Relaxed structures: Im-3m Mo(110) on Cmcm FeAl6(100)

8 cells of Mo(110) on 1 of FeAl6(100), with [001] along [010]; the film is strained by +1.5% and −2.7% in the plane and +0.6% along its normal. The learned potential PET-MAD placed the film on the substrate, for up to three pairs of terminations. DFT then relaxed up to 6 Å on each side of the interface, with the rest of the substrate held and the rest of the film rigid, and the same atoms of each slab alone.

The interface (Al48Fe8Mo48), relaxed in r2SCAN+rVV10:
104
Lattice="6.3901 0 0 0 8.6654 0 0 0 40.32" pbc="T T F"
Al 3.201 0.002 6.935
Al 3.195 4.335 6.94
Al 1.397 2.158 6.994
Al 4.987 6.5 7.002
Al 5.496 0.889 7.935
Al 5.498 3.436 7.933
Al 0.885 5.224 7.936
Al 0.894 7.774 7.93
Fe 3.485 2.166 8.271
Fe 2.9 6.497 8.271
Al 3.193 4.331 9.493
Al 3.192 8.664 9.489
Al 1.377 2.166 9.598
Al 5.008 6.497 9.6
Al 0.001 -0.001 10.531
Al 4.58 2.163 10.48
Al 6.388 4.331 10.532
Al 1.811 6.496 10.484
Al 2.254 0.853 11.87
Fe 0.244 2.166 11.87
Al 2.254 3.479 11.87
Al 4.136 5.186 11.87
Fe 6.146 6.499 11.87
Al 4.136 7.812 11.87
Al 0 0 13.172
Al 4.528 2.166 13.21
Al 0 4.333 13.172
Al 1.862 6.499 13.21
Al 1.333 2.166 14.213
Al 5.057 6.499 14.213
Al 3.195 0 14.251
Al 3.195 4.333 14.251
Al 5.482 0.892 15.505
Fe 3.437 2.141 15.541
Al 0.908 5.224 15.505
Fe 2.952 6.473 15.541
Al 5.406 3.528 15.552
Al 0.984 7.861 15.552
Al 3.012 4.239 16.927
Al 3.377 8.572 16.928
Al 1.444 1.937 16.968
Al 4.946 6.27 16.967
Al 4.624 2.205 17.765
Al 1.767 6.537 17.766
Al 0.209 4.221 17.886
Al 6.181 8.554 17.886
Fe 0.297 2.036 19.045
Fe 6.092 6.368 19.044
Al 2.293 0.698 19.578
Al 4.095 5.03 19.572
Al 2.295 3.195 19.964
Al 4.093 7.526 19.962
Al 4.692 1.927 20.333
Al 1.696 6.259 20.334
Al 6.352 4.161 20.377
Al 0.035 8.494 20.377
Mo 0.067 1.984 22.27
Mo 6.32 6.317 22.27
Mo 3.143 1.972 22.391
Mo 4.702 4.124 22.357
Mo 1.62 4.179 22.399
Mo 3.243 6.305 22.391
Mo 1.683 8.457 22.358
Mo 4.765 8.512 22.398
Mo 1.581 1.974 24.579
Mo 4.803 1.982 24.584
Mo 3.191 4.14 24.601
Mo 6.38 4.146 24.566
Mo 1.58 6.314 24.584
Mo 4.803 6.307 24.579
Mo 0.006 8.478 24.566
Mo 3.194 8.473 24.601
Mo 0 1.976 26.804
Mo 3.194 1.976 26.821
Mo 1.593 4.143 26.81
Mo 4.782 4.144 26.812
Mo 3.195 6.308 26.821
Mo 6.389 6.308 26.804
Mo 1.597 8.477 26.812
Mo 4.787 8.476 26.81
Mo 1.595 1.976 29.056
Mo 4.79 1.976 29.056
Mo 3.192 4.142 29.056
Mo 6.387 4.142 29.056
Mo 1.595 6.309 29.056
Mo 4.79 6.309 29.056
Mo 3.192 8.475 29.056
Mo 6.387 8.475 29.056
Mo 0 1.975 31.29
Mo 3.195 1.975 31.29
Mo 1.597 4.142 31.29
Mo 4.792 4.142 31.29
Mo 0 6.308 31.29
Mo 3.195 6.308 31.29
Mo 1.597 8.474 31.29
Mo 4.792 8.474 31.29
Mo 1.599 1.972 33.444
Mo 4.794 1.972 33.444
Mo 0.001 4.138 33.444
Mo 3.196 4.138 33.444
Mo 1.599 6.305 33.444
Mo 4.794 6.305 33.444
Mo 0.001 8.471 33.444
Mo 3.196 8.471 33.444

The strained slab of Im-3m Mo(110) alone (Mo48), relaxed in r2SCAN+rVV10:
48
Lattice="6.3901 0 0 0 8.6654 0 0 0 25.6" pbc="T T F"
Mo 3.19 1.956 7.275
Mo 6.385 1.955 7.275
Mo 1.593 4.12 7.275
Mo 4.788 4.12 7.275
Mo 3.19 6.288 7.275
Mo 6.385 6.288 7.275
Mo 1.593 8.453 7.275
Mo 4.788 8.453 7.275
Mo 1.591 1.955 9.427
Mo 4.786 1.954 9.427
Mo 3.189 4.122 9.427
Mo 6.384 4.121 9.427
Mo 1.591 6.287 9.427
Mo 4.786 6.287 9.427
Mo 3.189 8.454 9.427
Mo 6.384 8.454 9.427
Mo 3.189 1.955 11.666
Mo 6.384 1.956 11.666
Mo 1.592 4.122 11.666
Mo 4.787 4.122 11.666
Mo 3.189 6.288 11.666
Mo 6.384 6.288 11.666
Mo 1.592 8.454 11.666
Mo 4.787 8.454 11.666
Mo 1.589 1.956 13.914
Mo 4.784 1.956 13.914
Mo 3.187 4.122 13.914
Mo 6.382 4.122 13.914
Mo 1.589 6.289 13.914
Mo 4.784 6.289 13.914
Mo 3.187 8.455 13.914
Mo 6.382 8.455 13.914
Mo 3.189 1.955 16.147
Mo 6.384 1.955 16.147
Mo 1.592 4.122 16.147
Mo 4.787 4.122 16.147
Mo 3.189 6.288 16.147
Mo 6.384 6.288 16.147
Mo 1.592 8.454 16.147
Mo 4.787 8.454 16.147
Mo 1.593 1.952 18.302
Mo 4.788 1.952 18.302
Mo 3.191 4.119 18.302
Mo 6.386 4.119 18.302
Mo 1.593 6.285 18.302
Mo 4.788 6.285 18.302
Mo 3.191 8.451 18.302
Mo 6.386 8.451 18.302
